Relaxed crystal structures

Cd2SnP2Se (I-4m2), relaxed in r2SCAN:
{"group": "I-4m2", "cell": {"a": 4.17, "c": 18.319}, "sites": [["Sn", "2a", 0, 0, 0], ["P", "4f", 0, 0.5, 0.0805], ["Cd", "4e", 0, 0, 0.339], ["Se", "2d", 0, 0.5, 0.75]]}

Hg2SnP2Se (I-4m2), relaxed in r2SCAN:
{"group": "I-4m2", "cell": {"a": 4.193, "c": 18.244}, "sites": [["Sn", "2a", 0, 0, 0], ["P", "4f", 0, 0.5, 0.0808], ["Hg", "4e", 0, 0, 0.342], ["Se", "2d", 0, 0.5, 0.75]]}

LiAgCdSnSe4 (I-4), relaxed in r2SCAN:
{"group": "I-4", "cell": {"a": 6.066, "c": 11.898}, "sites": [["Li", "2a", 0, 0, 0], ["Ag", "2c", 0, 0.5, 0.25], ["Cd", "2d", 0, 0.5, 0.75], ["Sn", "2b", 0, 0, 0.5], ["Se", "8g", 0.7477, 0.7466, 0.1194]]}

LiAgCdSnSe4 (I-4), relaxed in r2SCAN:
{"group": "I-4", "cell": {"a": 6.085, "c": 11.704}, "sites": [["Ag", "2a", 0, 0, 0], ["Li", "2c", 0, 0.5, 0.25], ["Cd", "2d", 0, 0.5, 0.75], ["Sn", "2b", 0, 0, 0.5], ["Se", "8g", 0.7496, 0.7331, 0.1263]]}

LiAgCdSnSe4 (I-4), relaxed in r2SCAN:
{"group": "I-4", "cell": {"a": 5.96, "c": 12.182}, "sites": [["Cd", "2a", 0, 0, 0], ["Sn", "2b", 0, 0, 0.5], ["Li", "2c", 0, 0.5, 0.25], ["Ag", "2d", 0, 0.5, 0.75], ["Se", "8g", 0.2507, 0.267, 0.1267]]}

LiAgCdSnSe2S2 (C2), relaxed in r2SCAN:
{"group": "C2", "cell": {"a": 8.453, "b": 11.43, "c": 6.001, "beta": 135.78}, "sites": [["Ag", "2a", 0, 0, 0], ["Sn", "2a", 0, 0.5151, 0], ["Li", "2b", 0, 0.2805, 0.5], ["Cd", "2b", 0, 0.7688, 0.5], ["Se", "4c", 0.7592, 0.1411, 0.0255], ["S", "4c", 0.7288, 0.8893, 0.4671]]}

LiAgCdSnSe4 (Pc), relaxed in r2SCAN:
{"group": "Pn", "cell": {"a": 8.554, "b": 7.294, "c": 6.97, "beta": 90.25}, "sites": [["Ag", "2a", 0, 0.8445, 0], ["Sn", "2a", 0.5005, 0.8253, 0.0009], ["Li", "2a", 0.2548, 0.3285, 0.004], ["Cd", "2a", 0.7486, 0.3257, 0.003], ["Se", "2a", -0.0071, 0.8449, 0.3823], ["Se", "2a", 0.5102, 0.8147, 0.3663], ["Se", "2a", 0.2448, 0.3301, 0.371], ["Se", "2a", 0.7551, 0.3393, 0.3854]]}

Cd4SnAs2Se3 (I-4m2), relaxed in r2SCAN:
{"group": "I-4m2", "cell": {"a": 4.305, "c": 30.917}, "sites": [["Sn", "2a", 0, 0, 0], ["As", "4f", 0, 0.5, 0.05], ["Cd", "4e", 0, 0, 0.4011], ["Se", "4f", 0, 0.5, 0.6496], ["Cd", "4e", 0, 0, 0.1999], ["Se", "2c", 0, 0.5, 0.25]]}
